Relaxed structures from a DFT study of these cases:
- a regular Si-Si bond with added H and OH near the interface of nitrided SiO2 on Si(001)
- a regular Si-Si bond near the interface of nitrided SiO2 on Si(001)

They can include metastable forms and reference structures, such as a clean host or a free molecule. Learned potentials proposed many of the starting structures, and made any amorphous part.

A periodic cell (H7N9O80Si169), relaxed in r2SCAN:
265
Lattice="12.1738 0 0 0 12.1738 0 0.1774 0.0424 29.7856" pbc="T T T"
O 0.746 5.764 0.127
O 4.863 9.851 0.165
O 7.217 2.595 0.294
Si 10.702 11.72 0.338
Si 1.615 0.287 0.371
Si 4.036 5.386 0.545
Si 8.767 3.048 0.552
O 1.297 3.404 0.627
Si 10.776 7.882 0.597
Si 6.361 10.365 0.608
Si 5.785 1.915 0.661
Si 8.495 6.995 0.726
Si 3.418 9.279 0.722
Si 0.078 6.337 1.556
Si 9.793 1.261 1.73
Si 1.414 2.211 1.744
Si 10.945 9.876 1.81
Si 4.856 3.667 1.895
Si 8.614 4.964 1.881
Si 3.758 7.291 1.871
Si 7.348 8.643 1.897
Si 6.105 0.039 1.997
Si 2.419 10.935 1.965
Si 11.643 1.847 3.094
Si 10.561 5.441 3.086
Si 1.839 6.757 3.119
Si 8.027 0.621 3.211
Si 3.08 2.977 3.244
Si 6.738 4.327 3.191
Si 5.557 7.921 3.237
Si 9.162 9.289 3.239
Si 0.595 10.306 3.244
Si 4.24 11.647 3.294
Si 9.851 7.331 4.435
Si 0.034 0.032 4.523
Si 7.378 2.479 4.526
Si 11.054 3.651 4.518
Si 2.429 4.888 4.482
Si 6.146 6.109 4.595
Si 1.248 8.508 4.581
Si 4.895 9.764 4.562
Si 3.7 1.253 4.68
Si 8.574 11.033 4.652
Si 1.835 0.63 5.942
Si 5.574 1.866 5.941
Si 9.204 3.084 5.883
Si 0.66 4.282 5.907
Si 4.269 5.495 5.878
Si 8.024 6.727 5.861
Si 11.591 7.926 5.908
Si 3.082 9.139 5.918
Si 6.717 10.388 5.932
Si 10.424 11.621 5.95
Si 7.372 8.543 7.242
Si 6.134 0.031 7.302
Si 9.799 1.273 7.279
Si 1.256 2.473 7.287
Si 4.916 3.695 7.268
Si 8.596 4.912 7.254
Si 12.205 6.109 7.262
Si 3.687 7.311 7.27
Si 11.011 9.764 7.275
Si 2.469 10.966 7.271
Si 7.978 0.636 8.63
Si 3.094 3.07 8.633
Si 6.747 4.321 8.615
Si 10.4 5.519 8.639
Si 1.851 6.719 8.626
Si 5.537 7.931 8.606
Si 9.174 9.164 8.627
Si 0.662 10.359 8.637
Si 4.29 11.586 8.633
Si 11.61 1.875 8.651
Si 12.226 0.022 9.977
Si 3.669 1.231 9.987
Si 7.359 2.474 9.955
Si 11.016 3.708 9.999
Si 2.48 4.906 9.988
Si 6.141 6.138 10.003
Si 9.776 7.343 9.999
Si 1.259 8.54 10.002
Si 4.914 9.752 9.982
Si 8.571 10.982 9.996
Si 5.518 1.852 11.284
Si 9.177 3.105 11.32
Si 4.286 5.571 11.349
Si 6.733 10.377 11.348
Si 10.415 11.58 11.334
Si 1.851 0.619 11.373
Si 0.679 4.273 11.364
Si 7.959 6.743 11.383
Si 11.599 7.956 11.359
Si 3.089 9.138 11.359
Si 9.832 1.272 12.623
Si 4.906 3.695 12.591
Si 6.104 0.049 12.672
Si 8.557 4.893 12.724
Si 12.241 6.12 12.677
Si 7.341 8.574 12.747
Si 10.986 9.775 12.743
Si 2.448 10.942 12.721
Si 1.258 2.438 12.751
Si 3.703 7.374 12.799
Si 7.986 0.725 13.911
Si 3.17 3.052 14.002
Si 6.653 4.287 14.007
Si 10.45 5.469 14.023
Si 4.272 11.577 14.046
Si 11.587 1.805 14.105
Si 1.831 6.721 14.116
Si 9.162 9.192 14.114
Si 0.644 10.304 14.133
Si 5.549 7.999 14.177
Si 7.368 2.496 15.328
Si 9.784 7.263 15.35
Si 8.513 11.144 15.324
Si 3.768 1.249 15.395
Si 2.512 4.831 15.357
Si 6.128 6.068 15.446
Si 10.977 3.657 15.462
Si 4.949 9.888 15.547
Si 12.232 12.126 15.48
Si 1.183 8.493 15.575
Si 8.836 3.987 16.411
Si 5.786 1.313 16.63
Si 1.847 0.902 16.712
Si 0.832 3.876 16.667
Si 4.16 5.824 16.71
Si 7.976 6.769 16.695
Si 6.608 11.209 16.713
Si 10.23 11.908 16.723
Si 3.176 8.888 16.79
Si 11.39 7.995 16.872
H 10.822 9.366 16.935
O 3.676 7.351 17.038
O 7.295 8.37 17.009
O 10.031 1.354 17.122
O 1.271 2.373 17.224
H 10.759 1.677 17.669
H 5.586 1.861 18.002
O 0.719 4.859 17.966
O 2.276 12.158 18.01
O 4.253 5.173 18.219
O 8.479 3.51 18.254
N 9.951 11.118 18.266
N 3.006 9.495 18.433
O 0.414 10.404 18.425
N 7.168 10.725 18.364
H 7.92 4.31 18.45
Si 7.026 8.998 18.478
Si 1.948 10.789 18.822
Si 8.415 6.613 19
O 5.536 8.653 18.981
Si 8.475 11.562 19.093
Si 11.199 7.389 19.248
O 8.229 1.031 19.252
Si 11.203 10.462 19.258
O 7.249 5.529 19.443
Si 0.845 5.158 19.544
O 8.036 8.152 19.472
Si 4.054 8.723 19.589
Si 8.248 2.584 19.655
Si 3.798 5.593 19.724
N 9.95 6.129 19.672
O 0.427 6.718 19.764
O 3.649 7.188 19.947
O 2.353 4.922 20.072
N 10.97 8.919 20.096
O 6.795 3.111 20.191
O 11.88 4.258 20.28
O 1.978 11.038 20.419
O 11.313 11.632 20.405
Si 6.526 4.666 20.628
O 8.73 11.109 20.635
Si 10.366 4.729 20.696
O 4.952 4.977 20.695
N 9.389 3.211 20.805
O 4.059 9.612 20.954
Si 10.068 11.6 21.445
Si 2.937 10.569 21.634
Si 10.748 8.931 21.831
O 7.364 5.08 21.947
O 9.818 0.822 22.13
O 10.486 5.271 22.237
Si 9.34 2.335 22.348
O 9.449 8.1 22.309
O 3.505 11.931 22.293
O 10.471 10.42 22.444
O 12.066 8.426 22.626
O 2.181 9.701 22.757
O 5.864 0.507 23.093
O 7.874 2.231 23.069
O 10.437 2.947 23.344
Si 7.05 5.666 23.423
Si 11.012 4.443 23.532
O 5.458 5.495 23.483
Si 4.322 0.31 23.558
O 0.446 4.421 23.59
O 7.402 7.233 23.606
Si 0.977 9.097 23.629
Si 8.74 8.145 23.778
Si 6.997 1.221 24.012
O 2.907 5.238 24.008
O 3.863 1.764 24.152
O 8.41 9.645 24.316
O 7.808 4.778 24.544
O 7.931 0.066 24.593
O 1.475 7.918 24.615
O 0.388 10.272 24.559
Si 1.582 4.631 24.711
Si 4.376 5.42 24.652
H 9.628 7.499 24.736
O 4.165 11.387 24.74
O 10.393 5 24.91
O 10.308 11.447 25.082
Si 8.754 10.989 25.167
O 6.188 1.953 25.25
Si 4.626 2.449 25.443
O 1.884 3.285 25.543
O 4.659 4.072 25.505
O 4.531 6.783 25.507
Si 8.992 4.626 25.648
Si 11.684 10.916 25.738
O 1.086 5.642 25.846
O 5.374 9.384 25.891
Si 0.914 7.218 25.963
Si 4.362 10.64 26.143
O 9.052 3.126 26.249
O 11.517 7.449 26.221
Si 5.28 7.858 26.466
O 0.373 12.055 26.485
O 2.983 9.98 26.703
O 8.386 10.75 26.718
O 6.76 7.349 26.788
N 3.767 2.032 26.897
O 8.745 5.647 26.853
O 11.277 9.883 26.905
Si 2.288 2.928 27.075
O 1.719 7.743 27.247
O 9.232 8.193 27.259
Si 10.829 8.405 27.323
O 4.849 11.736 27.251
O 10.795 1.472 27.467
Si 8.165 7.003 27.486
Si 9.395 2.253 27.584
O 1.146 2.027 27.737
Si 2.879 8.723 27.735
Si 12.246 0.84 27.762
H 7.265 1.339 27.81
O 4.316 7.953 27.768
N 8.232 1.039 27.854
Si 4.208 0.837 28.048
O 2.342 4.247 28.04
Si 8.447 11.542 28.13
O 9.542 3.306 28.826
O 11.364 8.091 28.8
O 9.866 11.319 28.904
O 2.944 0.409 28.968
O 5.348 1.475 29.003
O 7.292 10.848 29.022
O 7.941 6.785 29.056
H 5.12 5.627 29.169
O 2.564 9.187 29.235
N 0.213 0.104 29.343
Si 2.095 4.7 29.598

A periodic cell (H7N9O80Si169, charge +2), relaxed in r2SCAN:
265
Lattice="12.1738 0 0 0 12.1738 0 0.1774 0.0424 29.7856" pbc="T T T"
O 0.751 5.757 0.136
O 4.865 9.846 0.182
O 7.222 2.577 0.325
Si 10.702 11.727 0.321
Si 1.618 0.275 0.352
Si 8.768 3.047 0.539
Si 4.038 5.382 0.532
Si 5.781 1.907 0.649
O 1.305 3.395 0.63
Si 10.778 7.882 0.585
Si 6.364 10.368 0.597
Si 8.493 6.997 0.713
Si 3.414 9.276 0.709
Si 0.085 6.339 1.552
Si 9.802 1.264 1.741
Si 1.42 2.207 1.745
Si 10.941 9.878 1.812
Si 4.862 3.672 1.9
Si 8.615 4.965 1.887
Si 3.76 7.283 1.877
Si 7.352 8.643 1.904
Si 6.103 0.036 2.012
Si 2.42 10.935 1.971
Si 11.651 1.843 3.096
Si 10.564 5.441 3.081
Si 1.84 6.76 3.119
Si 8.031 0.619 3.206
Si 3.091 2.974 3.243
Si 6.744 4.322 3.188
Si 5.558 7.922 3.234
Si 9.165 9.29 3.24
Si 0.591 10.311 3.24
Si 4.24 11.639 3.297
Si 9.858 7.324 4.446
Si 0.036 0.034 4.54
Si 7.379 2.478 4.539
Si 11.062 3.653 4.523
Si 2.434 4.889 4.49
Si 6.153 6.106 4.6
Si 1.253 8.509 4.587
Si 4.902 9.757 4.578
Si 3.7 1.254 4.689
Si 8.577 11.032 4.663
Si 5.578 1.86 5.945
Si 9.214 3.082 5.883
Si 0.666 4.282 5.91
Si 4.276 5.495 5.877
Si 8.028 6.724 5.863
Si 11.598 7.928 5.913
Si 3.082 9.141 5.925
Si 6.723 10.39 5.94
Si 1.839 0.63 5.951
Si 10.427 11.618 5.957
Si 6.139 0.03 7.316
Si 9.804 1.274 7.29
Si 1.263 2.474 7.3
Si 4.917 3.691 7.274
Si 8.601 4.907 7.261
Si 0.044 6.108 7.273
Si 3.694 7.309 7.279
Si 7.38 8.538 7.252
Si 11.016 9.76 7.289
Si 2.474 10.969 7.285
Si 7.984 0.638 8.638
Si 3.099 3.075 8.643
Si 6.754 4.315 8.615
Si 10.405 5.521 8.641
Si 1.862 6.714 8.636
Si 5.542 7.929 8.608
Si 9.18 9.16 8.634
Si 0.667 10.358 8.647
Si 4.297 11.589 8.642
Si 11.617 1.877 8.657
Si 12.232 0.024 9.984
Si 3.679 1.236 9.996
Si 7.365 2.472 9.966
Si 11.022 3.71 10.005
Si 2.494 4.904 10.008
Si 6.147 6.13 10.002
Si 9.783 7.34 10.008
Si 1.268 8.536 10.008
Si 4.918 9.75 9.983
Si 8.577 10.98 10.001
Si 5.529 1.858 11.297
Si 9.186 3.108 11.326
Si 6.734 10.374 11.343
Si 10.418 11.584 11.338
Si 1.864 0.619 11.371
Si 0.682 4.281 11.375
Si 4.307 5.563 11.369
Si 7.961 6.732 11.382
Si 11.605 7.955 11.365
Si 3.096 9.133 11.361
Si 9.835 1.273 12.63
Si 4.943 3.694 12.626
Si 6.105 0.04 12.669
Si 1.272 2.439 12.742
Si 8.57 4.891 12.731
Si 12.24 6.127 12.692
Si 7.336 8.564 12.73
Si 10.998 9.779 12.74
Si 2.454 10.939 12.714
Si 3.712 7.372 12.802
Si 7.985 0.711 13.911
Si 3.182 3.052 14.007
Si 10.448 5.477 14.048
Si 4.274 11.57 14.039
Si 11.612 1.796 14.096
Si 6.699 4.29 14.057
Si 1.838 6.726 14.126
Si 9.152 9.187 14.084
Si 0.657 10.305 14.131
Si 5.55 8.005 14.184
Si 2.529 4.836 15.347
Si 8.491 11.11 15.307
Si 3.754 1.235 15.384
Si 7.332 2.441 15.352
Si 11.04 3.658 15.434
Si 9.786 7.295 15.351
Si 6.148 6.087 15.461
Si 12.238 12.12 15.482
Si 1.185 8.498 15.578
Si 4.952 9.898 15.553
H 8.562 4.945 16.424
Si 9.008 3.502 16.59
Si 1.852 0.891 16.724
Si 5.74 1.301 16.651
Si 0.872 3.872 16.689
Si 4.169 5.825 16.726
Si 7.931 6.955 16.718
Si 6.596 11.231 16.724
Si 10.224 11.849 16.688
Si 3.18 8.892 16.807
Si 11.388 8.034 16.879
H 10.835 9.415 16.883
O 9.999 1.317 17.016
O 3.698 7.357 17.012
O 7.274 8.496 17.003
O 1.319 2.375 17.224
H 10.35 1.537 17.887
H 5.549 1.867 18.012
O 0.733 4.871 17.958
O 2.298 12.142 18.003
O 8.937 3.419 18.234
O 4.226 5.161 18.214
N 9.96 11.156 18.264
N 3.011 9.486 18.442
O 0.414 10.42 18.416
N 7.173 10.799 18.369
Si 7.042 9.082 18.516
Si 1.95 10.783 18.83
Si 8.396 6.652 19.017
O 5.559 8.706 19
Si 8.486 11.636 19.104
O 8.277 1.092 19.24
Si 11.183 7.425 19.264
Si 11.209 10.495 19.267
O 8.111 8.244 19.425
Si 0.839 5.189 19.543
O 7.148 5.758 19.509
Si 8.351 2.693 19.557
Si 4.072 8.728 19.609
Si 3.803 5.581 19.737
N 9.94 6.174 19.669
O 0.426 6.755 19.729
O 3.694 7.185 19.937
O 6.863 3.214 19.979
O 2.341 4.95 20.075
N 10.976 8.957 20.1
O 11.87 4.3 20.269
O 1.971 11.031 20.422
O 11.318 11.672 20.4
Si 6.534 4.702 20.563
O 8.741 11.153 20.633
Si 10.357 4.763 20.701
O 4.939 4.923 20.683
N 9.391 3.264 20.828
O 4.054 9.616 20.968
Si 10.076 11.646 21.451
Si 2.928 10.573 21.645
Si 10.742 8.966 21.836
O 7.341 5.012 21.937
O 9.833 0.868 22.132
O 10.497 5.32 22.236
Si 9.318 2.375 22.344
O 9.437 8.137 22.291
O 3.487 11.94 22.294
O 10.477 10.458 22.443
O 12.052 8.44 22.628
O 2.174 9.705 22.766
O 5.851 0.499 23.095
O 7.851 2.231 23.055
O 10.39 2.995 23.365
Si 7.037 5.645 23.392
Si 10.997 4.479 23.533
O 5.443 5.499 23.475
Si 4.308 0.319 23.556
O 0.431 4.43 23.598
O 7.397 7.216 23.558
Si 0.97 9.094 23.633
Si 8.719 8.143 23.754
Si 6.988 1.22 24.001
O 2.896 5.236 24.014
O 3.858 1.776 24.148
O 8.385 9.639 24.31
O 7.796 4.782 24.536
O 7.925 0.069 24.591
Si 4.37 5.42 24.647
O 1.47 7.908 24.611
O 0.383 10.26 24.577
Si 1.569 4.631 24.712
H 9.606 7.501 24.718
O 4.141 11.402 24.744
O 10.383 5.044 24.914
O 10.293 11.432 25.092
Si 8.736 10.982 25.156
O 6.186 1.948 25.253
Si 4.628 2.454 25.433
O 1.868 3.28 25.545
O 4.654 4.075 25.508
O 4.523 6.779 25.513
Si 8.983 4.644 25.632
Si 11.672 10.911 25.741
O 1.082 5.638 25.859
O 5.356 9.385 25.881
Si 0.908 7.214 25.959
Si 4.351 10.644 26.135
O 9.06 3.141 26.24
O 11.511 7.456 26.216
Si 5.268 7.861 26.459
O 0.362 12.058 26.483
O 2.971 9.994 26.712
O 8.364 10.746 26.714
O 6.75 7.369 26.799
N 3.768 2.031 26.893
O 8.723 5.646 26.856
O 11.271 9.893 26.93
Si 2.29 2.925 27.065
O 1.705 7.748 27.249
O 9.229 8.194 27.28
Si 10.827 8.407 27.318
O 4.854 11.729 27.253
O 10.802 1.492 27.491
Si 8.155 7.007 27.479
H 7.273 1.329 27.634
Si 9.396 2.266 27.563
Si 12.249 0.847 27.749
Si 2.869 8.726 27.725
N 8.229 1.051 27.826
O 1.162 2.019 27.755
O 4.307 7.962 27.77
Si 4.207 0.833 28.032
O 2.345 4.243 28.04
Si 8.438 11.555 28.107
O 9.532 3.31 28.823
O 11.369 8.088 28.8
O 9.85 11.347 28.905
O 2.952 0.392 28.971
O 5.336 1.472 29.008
O 7.293 10.865 29.027
O 7.932 6.783 29.058
H 5.138 5.63 29.172
O 2.558 9.184 29.238
N 0.215 0.103 29.345
Si 2.095 4.692 29.588

A periodic cell (H7N9O80Si169, charge +2), relaxed in r2SCAN:
265
Lattice="12.1738 0 0 0 12.1738 0 0.1774 0.0424 29.7856" pbc="T T T"
O 0.75 5.769 0.118
O 4.872 9.837 0.167
O 7.225 2.597 0.31
Si 10.712 11.702 0.333
Si 1.627 0.277 0.367
Si 4.038 5.379 0.543
Si 8.776 3.04 0.567
O 1.282 3.414 0.646
Si 10.769 7.88 0.59
Si 6.37 10.35 0.611
Si 5.795 1.908 0.665
Si 8.489 7 0.735
Si 3.425 9.272 0.717
Si 0.078 6.339 1.542
Si 9.798 1.244 1.728
Si 1.415 2.203 1.738
Si 10.947 9.866 1.815
Si 4.858 3.661 1.89
Si 8.615 4.963 1.88
Si 3.762 7.284 1.867
Si 7.352 8.641 1.917
Si 6.112 0.028 1.995
Si 2.425 10.926 1.964
Si 11.646 1.835 3.088
Si 10.564 5.441 3.077
Si 1.84 6.752 3.108
Si 8.031 0.61 3.207
Si 3.082 2.968 3.236
Si 6.739 4.321 3.184
Si 5.556 7.912 3.239
Si 9.168 9.284 3.248
Si 0.599 10.297 3.24
Si 4.245 11.637 3.288
Si 9.856 7.323 4.434
Si 0.035 0.023 4.516
Si 7.379 2.471 4.515
Si 11.055 3.645 4.503
Si 2.428 4.88 4.468
Si 6.146 6.099 4.59
Si 1.249 8.499 4.574
Si 4.894 9.756 4.558
Si 3.701 1.245 4.67
Si 8.574 11.028 4.654
Si 1.835 0.624 5.93
Si 5.573 1.86 5.927
Si 9.205 3.079 5.867
Si 0.659 4.276 5.892
Si 4.264 5.486 5.864
Si 8.025 6.72 5.852
Si 11.597 7.917 5.905
Si 3.08 9.132 5.91
Si 6.715 10.379 5.925
Si 10.425 11.616 5.942
Si 8.595 4.904 7.24
Si 7.368 8.533 7.232
Si 6.129 0.025 7.286
Si 9.8 1.271 7.263
Si 1.257 2.468 7.27
Si 4.91 3.686 7.253
Si 12.213 6.097 7.255
Si 3.683 7.3 7.256
Si 11.009 9.756 7.262
Si 2.464 10.961 7.257
Si 7.975 0.633 8.605
Si 11.613 1.872 8.631
Si 3.089 3.066 8.621
Si 6.743 4.313 8.595
Si 10.4 5.511 8.621
Si 1.859 6.705 8.624
Si 5.529 7.918 8.587
Si 9.172 9.156 8.61
Si 0.657 10.354 8.62
Si 4.285 11.582 8.614
Si 7.352 2.466 9.931
Si 12.225 0.02 9.956
Si 3.666 1.228 9.969
Si 11.022 3.703 9.98
Si 2.492 4.893 9.995
Si 6.128 6.124 9.983
Si 9.773 7.333 9.979
Si 1.248 8.534 9.979
Si 4.897 9.74 9.951
Si 8.566 10.981 9.967
Si 5.516 1.846 11.265
Si 9.176 3.095 11.284
Si 7.947 6.73 11.348
Si 11.591 7.952 11.338
Si 3.071 9.134 11.331
Si 6.721 10.366 11.299
Si 10.409 11.58 11.305
Si 1.852 0.607 11.351
Si 0.671 4.279 11.357
Si 4.305 5.545 11.367
Si 6.071 0.02 12.626
Si 9.827 1.273 12.598
Si 4.946 3.664 12.626
Si 1.287 2.439 12.719
Si 8.559 4.879 12.683
Si 12.235 6.13 12.675
Si 7.32 8.565 12.692
Si 10.98 9.78 12.71
Si 2.437 10.932 12.705
Si 3.666 7.371 12.767
Si 7.963 0.672 13.846
Si 3.175 3.052 14.008
Si 6.727 4.263 14.036
Si 10.403 5.513 13.989
Si 9.139 9.185 14.047
Si 4.259 11.57 14.032
Si 11.605 1.811 14.053
Si 1.81 6.732 14.121
Si 5.512 8.025 14.102
Si 0.627 10.295 14.111
Si 7.297 2.363 15.332
Si 6.04 6.077 15.343
Si 9.764 7.303 15.334
Si 8.445 11.101 15.29
Si 3.732 1.234 15.39
Si 11.086 3.744 15.37
Si 2.51 4.839 15.352
Si 4.921 9.877 15.531
Si 12.231 12.134 15.452
Si 1.145 8.501 15.582
Si 9.278 2.818 16.46
Si 7.816 6.92 16.517
Si 10.224 11.738 16.645
Si 1.824 0.904 16.726
Si 5.715 1.252 16.674
Si 0.874 3.899 16.709
Si 4.135 5.854 16.696
Si 6.574 11.181 16.73
Si 3.144 8.915 16.786
Si 11.349 8.016 16.896
H 10.783 9.402 16.917
O 3.664 7.382 17.01
O 10.054 1.397 17.104
O 7.327 8.388 17.087
O 1.214 2.365 17.232
H 10.88 1.628 17.567
O 8.157 5.984 17.877
H 5.573 1.841 18.032
H 8.62 4.501 17.962
O 0.749 4.852 18.015
O 2.244 12.191 18.034
O 8.923 3.514 18.066
O 4.293 5.23 18.2
N 9.961 11.217 18.27
N 3.011 9.552 18.414
O 0.396 10.422 18.414
N 7.202 10.755 18.379
Si 7.05 9.033 18.561
Si 1.928 10.812 18.835
O 5.547 8.698 18.993
Si 8.473 11.685 19.088
O 8.247 1.189 19.162
Si 11.175 7.417 19.292
Si 11.201 10.499 19.275
Si 8.299 6.51 19.477
O 8.04 8.135 19.512
Si 8.384 2.763 19.566
Si 0.916 5.221 19.586
Si 4.052 8.805 19.589
Si 3.878 5.701 19.708
O 0.445 6.777 19.729
O 6.993 3.546 19.82
N 9.971 6.17 19.834
O 3.614 7.281 19.902
O 2.445 5.001 20.078
N 10.93 8.962 20.094
O 11.971 4.335 20.365
O 1.944 11.04 20.428
O 11.316 11.666 20.408
Si 6.776 5.027 20.551
O 5.173 5.275 20.593
O 8.717 11.258 20.625
N 9.463 3.266 20.808
Si 10.46 4.775 20.81
O 4.071 9.696 20.94
Si 10.076 11.663 21.459
Si 2.915 10.598 21.653
Si 10.711 8.963 21.843
O 7.46 5.051 22.016
O 9.889 0.889 22.134
O 10.532 5.302 22.341
O 9.41 8.125 22.297
O 3.451 11.964 22.313
Si 9.333 2.372 22.363
O 10.421 10.454 22.433
O 12.04 8.461 22.604
O 2.181 9.673 22.739
O 7.84 2.219 22.996
O 5.838 0.506 23.073
O 10.376 2.985 23.403
O 5.485 5.455 23.482
Si 7.076 5.641 23.481
Si 4.302 0.324 23.572
O 0.45 4.379 23.645
Si 11.022 4.445 23.636
O 7.41 7.218 23.64
Si 0.965 9.101 23.624
Si 8.736 8.148 23.796
Si 6.981 1.217 23.982
O 2.924 5.206 23.995
O 3.86 1.777 24.166
O 8.411 9.648 24.321
O 7.938 0.07 24.544
O 0.385 10.297 24.525
O 7.829 4.763 24.603
Si 4.39 5.406 24.648
O 1.434 7.911 24.603
Si 1.612 4.612 24.736
H 9.669 7.507 24.714
O 4.164 11.386 24.737
O 10.412 5 25.011
O 10.307 11.461 25.07
O 6.198 1.954 25.228
Si 8.754 11.003 25.161
Si 4.638 2.451 25.456
O 4.673 4.073 25.523
O 4.534 6.786 25.472
O 1.909 3.269 25.566
Si 8.999 4.613 25.723
Si 11.681 10.918 25.723
O 1.134 5.642 25.859
O 5.376 9.379 25.88
Si 0.906 7.211 25.969
Si 4.371 10.637 26.141
O 11.507 7.406 26.234
O 9.055 3.103 26.285
Si 5.275 7.852 26.451
O 0.378 12.038 26.487
O 2.987 9.986 26.7
O 8.381 10.768 26.708
O 6.75 7.33 26.775
N 3.791 2.023 26.911
O 8.729 5.625 26.927
O 11.266 9.857 26.858
Si 2.308 2.909 27.096
O 1.7 7.77 27.242
O 9.217 8.184 27.242
O 4.871 11.726 27.248
Si 10.816 8.39 27.311
O 10.809 1.454 27.48
Si 8.145 7.006 27.504
Si 9.411 2.233 27.616
O 1.167 2.001 27.75
O 4.304 7.94 27.748
Si 2.877 8.728 27.728
Si 12.26 0.821 27.767
N 8.244 1.026 27.896
H 7.279 1.332 27.865
Si 4.23 0.821 28.054
O 2.352 4.23 28.056
Si 8.458 11.526 28.138
O 9.567 3.292 28.85
O 11.346 8.111 28.796
O 9.884 11.291 28.897
O 2.967 0.391 28.976
O 5.372 1.456 29.008
O 7.311 10.816 29.028
O 7.903 6.834 29.076
H 5.12 5.621 29.166
O 2.572 9.185 29.233
N 0.227 0.082 29.346
Si 2.095 4.696 29.605
